Relaxed structures from a DFT study of interstitial H in amorphous In-Ga oxide (In:Ga = 3:1)

They can include metastable forms and reference structures, such as a clean host or a free molecule. Learned potentials proposed many of the starting structures, and made any amorphous part.

A periodic cell (Ga18HIn54O108, charge -1), relaxed in HSE06:
181
Lattice="13.3577 0 0 0 13.3577 0 0 0 13.3577" pbc="T T T"
In 4.218 0.703 0.032
In 1.029 8.696 0.046
Ga 11.629 10.317 0.036
O 2.242 13.272 0.008
O 8.68 2.105 0.081
In 8.199 6.682 0.178
O 0.106 10.514 0.191
In 13.266 4.692 0.258
O 11.586 8.525 0.459
O 8.236 8.7 0.55
O 11.584 5.927 0.571
O 2.789 10.149 0.626
O 6.285 6.194 0.826
O 11.692 3.135 0.936
Ga 11.552 13.171 0.9
O 10.663 11.537 0.966
O 3.553 2.512 1.117
In 10.094 4.465 1.162
Ga 4.355 9.282 1.238
In 1.411 11.759 1.315
In 1.347 1.557 1.383
O 13.283 13.287 1.4
O 6.487 3.066 1.552
In 6.528 11.959 1.573
O 1.365 4.599 1.671
O 4.935 13.227 1.731
O 1.18 7.685 1.768
In 2.697 6.179 1.859
In 8.172 1.977 2.079
O 9.37 6.269 2.079
O 10.505 0.561 2.235
In 11.383 7.208 2.248
O 4.109 7.734 2.184
O 5.411 10.35 2.245
Ga 4.834 3.166 2.333
Ga 8.336 9.092 2.283
O 7.789 0.041 2.495
O 8.014 10.815 2.741
O 4.311 4.881 2.81
O 2.279 0.322 2.883
In 11.451 2.271 2.921
O 9.495 3.344 2.915
In 5.772 6.535 2.86
In 9.702 12.078 2.915
O 0.163 2.307 3.112
O 9.828 8.531 3.242
O 0.899 10.716 3.151
O 12.087 5.378 3.388
O 7.092 8.217 3.407
In 1.115 8.628 3.523
In 0.59 4.351 3.597
In 4.223 0.262 3.659
O 11.2 10.96 3.754
O 4.97 2.187 3.919
O 12.478 8.063 3.924
O 1.845 6.071 3.966
O 7.232 5.481 4.147
In 8.726 6.883 4.15
In 6.248 10.238 4.163
Ga 7.349 0.096 4.343
Ga 12.919 11.355 4.253
O 5.831 12.452 4.406
In 1.308 1.039 4.597
O 7.56 1.917 4.587
O 12.976 13.119 4.55
O 2.089 3.252 4.73
In 3.401 4.967 4.806
O 8.832 12.553 4.813
O 10.848 2.164 4.915
O 4.773 6.678 4.925
O 4.334 10.06 4.943
In 10.927 9.257 4.954
In 9.104 3.291 5.174
In 12.341 6.337 5.258
O 1.951 8.689 5.311
O 10.424 7.169 5.532
O 3.119 0.06 5.577
Ga 6.045 2.631 5.564
O 7.499 10.178 5.81
O 12.72 10.276 5.826
O 4.914 4.071 5.946
In 3.883 8.245 5.89
In 11.817 0.685 6.002
O 13.068 4.537 5.985
In 6.338 5.708 6.103
In 3.707 11.488 6.192
Ga 8.849 11.514 6.33
O 0.431 1.498 6.428
O 7.85 7.178 6.401
O 7.451 3.822 6.513
O 10.124 4.614 6.459
O 9.997 10.059 6.629
In 1.366 3.364 6.731
O 5.73 1.274 6.78
O 10.511 12.663 6.828
In 0.843 9.301 6.94
O 2.483 5.237 6.975
O 13.301 7.294 7.055
Ga 7.225 8.857 7.052
O 5.403 8.81 7.246
In 9.535 6.364 7.392
O 2.141 10.841 7.4
In 11.735 3.781 7.463
In 3.711 0.858 7.667
O 11.303 1.802 7.744
Ga 1.576 6.592 7.731
O 4.738 12.323 7.728
O 7.962 12.344 7.733
O 3.021 2.756 7.76
O 2.747 7.993 7.764
In 11.496 11.017 7.762
O 5.308 6.119 7.929
O 13.061 12.418 7.937
Ga 6.863 0.436 7.977
In 4.252 4.359 8.035
O 8.292 1.653 8.229
O 0.189 3.165 8.512
In 9.818 0.311 8.555
O 10.316 7.667 8.737
O 7.876 8.936 8.747
O 12.843 9.609 8.708
Ga 1.28 11.823 8.672
In 13.169 1.038 8.814
In 7.711 3.563 8.814
O 2.042 0.11 8.944
In 4.599 7.897 8.959
O 5.705 3.435 9.128
O 11.777 5.206 9.087
In 12.308 7.425 9.133
O 8.824 5.296 9.257
H 4.165 1.231 9.421
O 10.031 11.438 9.368
O 0.908 6.455 9.463
In 5.088 11.621 9.594
O 6.251 0.191 9.73
Ga 8.541 10.42 9.67
O 11.442 0.261 9.817
O 4.387 9.722 9.923
In 0.37 4.436 10.062
In 8.82 7.521 10.276
O 1.05 11.271 10.43
O 6.938 11.022 10.46
In 5.342 2.063 10.624
O 4.175 6.791 10.637
Ga 12.997 10.113 10.599
In 10.443 4.74 10.733
O 0.443 1.33 10.792
O 7.678 2.755 10.91
O 10.54 2.721 11.011
O 2.189 4.546 10.961
O 12.472 8.392 11.031
O 9.079 0.037 11.149
In 2.149 0.184 11.14
Ga 10.828 12.563 11.131
O 8.91 9.397 11.186
In 2.196 6.623 11.342
O 3.86 12.141 11.29
O 10.338 6.633 11.541
O 2.018 8.69 11.625
O 11.622 10.964 11.615
In 7.133 12.845 11.561
O 3.474 1.798 11.705
Ga 9.128 1.823 11.68
O 12.458 4.288 11.672
O 7.176 7.228 11.664
In 3.492 10.11 11.771
In 12.401 2.147 12.088
O 5.225 4.069 12.122
In 5.257 6.253 12.327
In 7.105 9.511 12.27
O 6.048 1.058 12.421
Ga 11.87 7.228 12.454
O 11.35 0.41 12.566
O 0.373 6.653 12.616
In 3.044 3.67 12.651
In 7.033 3.429 12.899
O 5.089 9.116 12.867
O 8.729 4.77 12.966
O 0.91 2.776 13.138
O 7.136 11.482 13.089
O 3.264 5.843 13.173

A periodic cell (Ga18HIn54O108, charge -1), relaxed in r2SCAN:
181
Lattice="13.3577 0 0 0 13.3577 0 0 0 13.3577" pbc="T T T"
In 13.257 4.542 0.016
In 8.318 6.778 0.025
Ga 11.63 10.373 0.084
In 0.982 8.767 0.202
O 11.628 5.912 0.458
O 11.54 8.565 0.46
O 8.265 8.794 0.502
O 0.07 10.558 0.493
O 2.787 10.107 0.673
O 6.409 6.237 0.797
Ga 11.457 13.22 0.881
O 11.617 3.2 0.983
O 10.593 11.558 0.995
O 3.575 2.492 1.069
In 10.076 4.545 1.125
In 1.193 1.577 1.307
Ga 4.35 9.203 1.284
O 1.37 4.483 1.539
In 1.395 11.87 1.459
O 13.157 13.291 1.476
O 6.512 3.033 1.568
In 6.526 11.926 1.581
O 4.881 13.167 1.649
In 2.675 6.152 1.896
O 1.191 7.689 1.887
In 8.236 1.885 2
O 9.408 6.372 2.02
O 10.38 0.616 2.22
In 11.469 7.214 2.218
O 5.461 10.276 2.213
Ga 4.856 3.078 2.335
O 4.151 7.689 2.284
Ga 8.431 9.027 2.266
O 7.765 13.338 2.53
O 2.21 0.266 2.799
O 9.414 3.389 2.827
O 4.388 4.822 2.787
In 5.863 6.465 2.846
O 8.046 10.752 2.764
In 11.399 2.339 2.885
In 9.698 12.068 2.967
O 0.128 2.291 3.111
O 12.105 5.454 3.349
O 9.905 8.549 3.291
O 1.001 10.811 3.324
O 7.179 8.128 3.411
In 0.584 4.325 3.53
In 4.184 0.164 3.575
In 1.169 8.723 3.59
O 4.925 2.093 3.911
O 1.912 5.959 3.942
O 11.221 11.009 3.866
O 12.543 8.129 3.966
In 6.352 10.142 4.138
In 8.839 6.894 4.25
O 7.473 5.334 4.267
Ga 7.314 0.083 4.377
Ga 12.948 11.382 4.374
O 5.818 12.374 4.374
O 7.547 1.918 4.52
In 1.275 1.032 4.558
O 12.914 13.165 4.564
O 2.132 3.127 4.682
In 3.465 4.861 4.797
O 10.769 2.275 4.868
O 4.911 6.557 4.926
O 4.43 9.864 4.871
O 8.824 12.585 4.92
In 8.97 3.512 4.966
In 10.984 9.275 5.04
In 12.411 6.374 5.255
O 2.029 8.625 5.367
Ga 6.068 2.576 5.521
O 3.095 13.238 5.477
O 10.521 7.247 5.635
O 13.138 4.495 5.798
O 7.579 10.154 5.828
In 11.653 0.761 5.909
In 3.945 8.084 5.9
O 12.818 10.298 5.946
O 4.944 3.98 5.971
In 3.838 11.31 6.117
O 10.107 4.704 6.24
In 6.417 5.657 6.206
O 0.384 1.494 6.443
Ga 8.912 11.504 6.416
O 7.91 7.175 6.462
O 7.428 3.739 6.565
O 5.81 1.173 6.701
In 1.44 3.341 6.688
O 10.106 10.123 6.741
O 2.573 5.149 6.919
In 0.968 9.225 7.039
O 10.557 12.72 6.974
O 0.042 7.222 7.115
Ga 7.26 8.845 7.085
In 11.719 3.859 7.274
O 5.419 8.745 7.284
In 3.82 0.678 7.383
O 2.291 10.794 7.428
In 9.646 6.32 7.519
O 4.994 12.211 7.567
O 11.262 1.885 7.724
O 3.075 2.495 7.719
Ga 1.647 6.411 7.844
O 2.768 7.878 7.807
In 11.661 11.063 7.849
O 7.984 12.139 7.948
Ga 6.818 0.267 8.008
O 5.365 6.007 8.045
O 13.282 12.483 8.034
In 4.381 4.129 8.127
O 8.194 1.528 8.28
O 0.172 3.369 8.388
In 13.14 1.158 8.587
In 9.886 0.447 8.712
O 11.445 5.402 8.703
O 10.345 7.864 8.726
Ga 1.49 11.823 8.721
In 7.569 3.51 8.755
O 7.874 9.137 8.763
O 13.086 9.669 8.798
In 4.574 7.895 9.007
In 12.343 7.365 9.101
O 2.791 13.124 9.077
O 8.748 5.193 9.179
Ga 8.395 10.782 9.527
O 10.165 11.578 9.452
O 5.839 0.389 9.622
O 0.916 6.271 9.557
In 4.774 11.74 9.585
O 3.073 4.403 9.747
O 11.613 0.416 9.97
O 4.198 9.773 9.962
In 0.927 3.947 10.186
H 3.45 5.201 10.176
In 8.951 7.92 10.28
O 0.693 1.63 10.425
O 6.735 11.213 10.366
O 1.174 11.485 10.527
In 5.312 2.372 10.564
In 10.434 4.804 10.555
O 3.973 6.852 10.701
Ga 13.33 9.992 10.73
O 10.354 2.731 10.805
O 8.959 0.093 10.945
O 7.52 2.852 10.864
O 12.363 8.356 10.961
O 8.876 9.816 11.136
Ga 10.88 12.444 11.068
In 2.125 0.199 11.152
O 12.414 4.229 11.335
In 1.977 6.76 11.438
O 1.651 9.009 11.548
In 6.952 12.979 11.481
O 3.457 1.917 11.593
Ga 8.982 1.854 11.58
O 10.208 6.702 11.558
O 7.187 7.485 11.59
O 3.966 12.218 11.569
In 12.224 2.001 11.671
O 11.861 10.955 11.662
O 1.643 4.675 11.948
In 3.404 10.18 11.862
O 5.247 4.266 12.06
In 7.085 9.655 12.234
O 5.995 1.226 12.375
In 5.243 6.654 12.419
Ga 11.826 7.276 12.435
O 11.213 0.341 12.513
O 0.344 6.878 12.746
In 3.294 3.839 12.796
In 7.008 3.55 12.943
O 8.714 4.804 12.909
O 5.028 8.982 12.86
O 0.468 2.46 12.996
O 7.038 11.597 13.031
In 4.188 0.645 13.269
O 8.62 2.105 13.345
O 3.355 6.125 13.252
O 2.144 13.33 13.34

A periodic cell (Ga18HIn54O108, charge -1), relaxed in HSE06:
181
Lattice="13.3577 0 0 0 13.3577 0 0 0 13.3577" pbc="T T T"
O 8.617 2.166 0.029
In 13.277 4.567 0.029
In 1.028 8.747 0.12
Ga 11.621 10.355 0.067
In 8.271 6.788 0.156
O 0.093 10.535 0.308
O 11.629 5.917 0.493
O 11.523 8.556 0.458
O 8.282 8.801 0.554
O 2.834 10.176 0.668
O 6.373 6.25 0.845
Ga 11.492 13.201 0.886
O 11.612 3.221 1.035
O 10.62 11.552 0.992
O 3.602 2.541 1.08
In 10.093 4.555 1.177
In 1.177 1.524 1.312
Ga 4.357 9.238 1.306
In 1.431 11.801 1.356
O 13.211 13.214 1.433
O 6.495 3.069 1.569
O 1.366 4.547 1.551
In 6.527 11.952 1.578
O 4.899 13.199 1.647
O 1.251 7.749 1.846
In 2.685 6.181 1.909
In 8.202 1.946 2.023
O 9.416 6.362 2.082
O 10.449 0.593 2.235
In 11.454 7.213 2.227
O 5.452 10.322 2.239
O 4.155 7.718 2.292
Ga 8.404 9.078 2.316
Ga 4.858 3.124 2.369
O 7.783 0.026 2.488
O 2.231 0.295 2.783
O 4.369 4.851 2.826
O 8.035 10.807 2.759
In 11.4 2.332 2.904
O 9.411 3.385 2.891
In 5.841 6.498 2.898
In 9.706 12.086 2.952
O 0.13 2.29 3.103
O 0.968 10.779 3.233
O 9.879 8.555 3.306
O 12.119 5.45 3.356
O 7.153 8.186 3.433
In 0.594 4.336 3.511
In 4.188 0.182 3.569
In 1.156 8.703 3.581
O 11.216 11 3.816
O 4.938 2.096 3.914
O 1.895 5.995 3.946
O 12.535 8.11 3.949
O 7.366 5.436 4.228
In 6.304 10.2 4.162
Ga 7.323 0.091 4.332
In 8.805 6.912 4.259
Ga 12.941 11.377 4.295
O 5.825 12.41 4.324
In 1.286 1.049 4.536
O 7.543 1.911 4.549
O 12.957 13.146 4.569
O 2.118 3.164 4.668
In 3.44 4.897 4.821
O 10.797 2.221 4.883
O 4.408 9.91 4.931
O 8.806 12.571 4.877
In 9.022 3.416 5.045
O 4.852 6.583 4.966
In 10.972 9.28 5.01
In 12.388 6.357 5.246
O 2.014 8.728 5.365
Ga 6.057 2.567 5.544
O 3.068 13.25 5.455
O 10.517 7.241 5.62
O 13.143 4.509 5.819
O 7.53 10.149 5.832
In 11.734 0.744 5.93
In 3.916 8.123 5.919
O 12.777 10.303 5.88
O 4.948 3.991 5.954
In 3.601 11.301 6.097
In 6.401 5.662 6.183
O 10.132 4.677 6.258
O 0.422 1.488 6.434
Ga 8.832 11.518 6.384
O 7.44 3.742 6.545
O 7.929 7.149 6.464
O 5.794 1.162 6.736
In 1.454 3.336 6.68
O 10.057 10.154 6.672
O 2.561 5.146 6.921
O 10.511 12.765 6.926
In 0.856 9.214 7.009
O 0.039 7.223 7.125
Ga 7.267 8.82 7.078
In 11.764 3.856 7.286
O 5.447 8.64 7.282
In 3.782 0.647 7.417
In 9.657 6.301 7.508
O 2.146 10.764 7.462
O 3.119 2.497 7.646
O 4.753 12.146 7.574
O 11.327 1.889 7.721
Ga 1.646 6.413 7.85
O 2.794 7.851 7.8
In 11.572 11.097 7.769
O 7.919 12.191 7.883
Ga 6.875 0.37 8.035
O 13.164 12.495 8.017
In 4.393 4.099 8.111
O 5.436 5.923 8.066
O 8.243 1.599 8.343
O 0.22 3.341 8.398
In 13.19 1.154 8.626
In 9.926 0.484 8.661
O 11.484 5.386 8.696
O 10.343 7.814 8.742
O 7.911 9.113 8.746
O 12.884 9.669 8.719
Ga 1.364 11.826 8.727
In 7.531 3.57 8.788
In 4.609 7.78 8.995
O 2.463 13.288 9.002
In 12.341 7.358 9.131
O 8.778 5.194 9.185
O 10.106 11.628 9.418
Ga 8.444 10.722 9.537
In 4.915 11.586 9.525
O 5.845 0.353 9.603
O 0.921 6.265 9.558
O 3.081 4.376 9.715
O 11.575 0.445 9.974
O 4.398 9.639 9.974
In 0.949 3.938 10.194
H 3.486 5.147 10.164
In 8.952 7.843 10.296
O 6.821 11.208 10.36
O 0.67 1.638 10.489
In 10.502 4.788 10.527
O 1.047 11.351 10.484
In 5.365 2.359 10.588
Ga 13.026 10.121 10.612
O 4.054 6.725 10.693
O 10.373 2.758 10.889
O 7.538 2.874 10.912
O 8.959 0.107 11.043
O 12.459 8.399 10.984
In 2.198 0.237 11.117
O 8.891 9.739 11.133
Ga 10.775 12.541 11.091
O 12.462 4.217 11.343
O 3.903 12.124 11.347
In 2.038 6.698 11.438
O 10.34 6.671 11.471
In 6.956 12.951 11.482
O 3.503 1.927 11.595
Ga 8.986 1.883 11.627
O 1.967 8.789 11.648
O 11.669 10.991 11.642
In 12.246 2.024 11.714
O 7.239 7.451 11.651
In 3.515 10.108 11.827
O 1.687 4.645 11.948
O 5.282 4.244 12.074
In 7.139 9.62 12.271
O 5.996 1.169 12.365
In 5.257 6.662 12.44
Ga 11.856 7.264 12.45
O 11.238 0.383 12.542
O 0.339 6.835 12.719
In 3.342 3.872 12.816
O 5.089 8.968 12.905
In 7.04 3.615 12.967
O 8.724 4.865 12.992
O 6.989 11.563 13.026
O 0.458 2.481 13.065
In 4.199 0.743 13.323
O 3.399 6.077 13.282
O 2.206 13.329 13.29

A periodic cell (Ga18In54O108), relaxed in r2SCAN:
180
Lattice="13.3577 0 0 0 13.3577 0 0 0 13.3577" pbc="T T T"
In 4.149 0.634 0.004
In 0.981 8.638 0.1
Ga 11.648 10.357 0.078
O 2.151 13.215 0.081
O 0.102 10.461 0.431
O 11.639 5.929 0.5
O 11.55 8.56 0.51
O 8.236 8.823 0.533
O 6.466 6.108 0.727
O 2.748 10.038 0.671
Ga 11.45 13.175 0.887
O 10.592 11.523 1.002
O 3.574 2.443 1.136
O 11.712 3.24 1.111
In 10.116 4.531 1.119
In 1.152 1.453 1.327
O 1.466 4.486 1.324
Ga 4.343 9.25 1.252
In 1.386 11.75 1.466
O 13.144 13.186 1.48
O 6.571 3.001 1.612
In 6.526 11.949 1.573
O 4.852 13.13 1.723
In 8.343 1.831 1.764
In 2.63 6.226 1.837
O 1.044 7.642 1.851
O 9.412 6.348 2.022
O 10.347 0.614 2.173
In 11.465 7.19 2.244
O 4.112 7.707 2.214
O 5.484 10.27 2.195
Ga 4.906 3.045 2.349
Ga 8.388 9.031 2.297
O 7.738 0.043 2.531
O 4.383 4.814 2.714
In 5.783 6.502 2.729
O 9.374 3.336 2.766
O 8.018 10.766 2.783
O 2.186 0.244 2.866
In 11.35 2.34 2.935
In 9.683 12.059 2.977
O 0.111 2.238 3.092
In 0.608 4.264 3.296
O 9.84 8.524 3.344
O 0.914 10.824 3.338
O 12.173 5.378 3.397
O 7.131 8.055 3.38
In 1.054 8.757 3.52
In 4.163 0.19 3.638
O 1.862 5.898 3.845
O 11.164 10.947 3.863
O 4.897 2.129 3.965
O 12.471 8.087 3.977
In 6.316 10.214 4.139
In 8.805 6.848 4.215
Ga 7.332 0.158 4.378
Ga 12.856 11.41 4.384
O 5.828 12.442 4.446
O 7.662 5.162 4.469
O 12.802 13.197 4.55
In 1.228 1.007 4.591
O 1.979 3.18 4.727
In 3.41 4.825 4.701
O 7.494 1.936 4.792
O 4.912 6.537 4.84
O 4.369 9.943 4.814
O 10.682 2.307 4.885
O 8.839 12.629 4.906
In 8.931 3.496 5.113
In 10.938 9.213 5.072
In 12.474 6.312 5.276
O 1.981 8.548 5.254
O 3.081 13.269 5.542
O 10.501 7.04 5.619
Ga 5.984 2.608 5.668
In 3.931 8.111 5.782
O 7.559 10.212 5.795
In 11.589 0.811 5.939
O 12.765 10.305 5.939
O 4.796 4.009 5.968
O 12.86 4.514 6.206
In 6.402 5.712 6.22
In 3.938 11.35 6.18
O 7.889 7.238 6.422
Ga 8.895 11.552 6.418
O 0.343 1.439 6.466
In 1.197 3.371 6.725
O 10.059 10.12 6.73
O 7.159 3.804 6.807
O 5.605 1.355 6.944
O 9.753 4.365 6.947
O 2.413 5.161 6.927
In 0.968 9.263 6.945
O 13.334 7.314 7.024
Ga 7.217 8.897 7.035
O 10.546 12.705 6.998
O 5.37 8.822 7.183
O 2.28 10.825 7.355
In 3.682 0.728 7.452
In 9.651 6.432 7.548
O 5.05 12.291 7.616
O 2.757 7.928 7.665
O 11.265 1.848 7.762
In 11.675 3.884 7.837
Ga 1.549 6.528 7.76
O 2.808 2.527 7.861
O 5.233 6.119 7.94
In 11.616 11.017 7.872
In 4.142 4.356 7.957
O 7.956 12.161 7.968
Ga 6.732 0.31 8.059
O 13.241 12.419 8.134
O 8.161 1.522 8.155
In 13.107 1.085 8.615
In 8.184 3.619 8.647
In 9.819 0.453 8.72
O 0.264 3.217 8.704
O 10.374 8.018 8.69
O 7.798 9.17 8.722
Ga 1.49 11.764 8.717
O 13.097 9.674 8.802
In 4.515 7.961 8.926
O 11.389 5.534 9.024
In 12.336 7.467 9.148
O 2.808 13.049 9.105
O 8.611 5.694 9.337
O 0.908 6.524 9.453
Ga 8.36 10.786 9.521
O 10.139 11.653 9.507
In 4.781 11.791 9.626
O 5.805 0.472 9.716
O 3.986 3.735 9.856
O 4.169 9.822 9.866
O 11.55 0.566 10.053
In 1.982 2.989 10.065
O 9.784 3.03 10.059
In 8.819 7.844 10.167
O 6.725 11.248 10.399
O 0.767 1.259 10.488
O 1.234 11.38 10.532
O 7.224 3.069 10.65
O 3.977 6.967 10.66
Ga 13.336 9.973 10.747
In 5.241 2.381 10.821
In 10.245 4.954 10.797
O 8.873 0.29 10.869
O 12.34 8.412 11.046
O 8.836 9.756 11.072
Ga 10.908 12.488 11.083
Ga 8.738 2.101 11.285
In 1.98 6.569 11.254
In 2.145 13.237 11.28
O 1.655 8.909 11.508
In 6.966 13.005 11.517
O 3.301 1.789 11.626
O 1.711 4.443 11.556
O 7.128 7.488 11.622
O 3.973 12.101 11.638
In 12.354 1.907 11.686
O 11.882 3.931 11.673
O 10.119 6.891 11.694
O 11.892 11.012 11.671
In 3.414 10.033 11.798
In 7.093 9.669 12.23
O 5.126 4.232 12.313
In 5.205 6.623 12.342
O 11.205 0.353 12.539
O 5.957 1.173 12.487
Ga 11.806 7.298 12.476
O 0.326 6.687 12.604
O 8.812 4.861 12.814
O 5.039 8.988 12.855
O 0.562 2.436 13.01
In 3.109 3.903 13.005
O 8.569 2.28 13.106
In 6.978 3.837 13.091
O 7.138 11.614 13.055
In 13.213 4.514 13.23
O 3.256 6.159 13.177
In 8.396 6.852 13.322
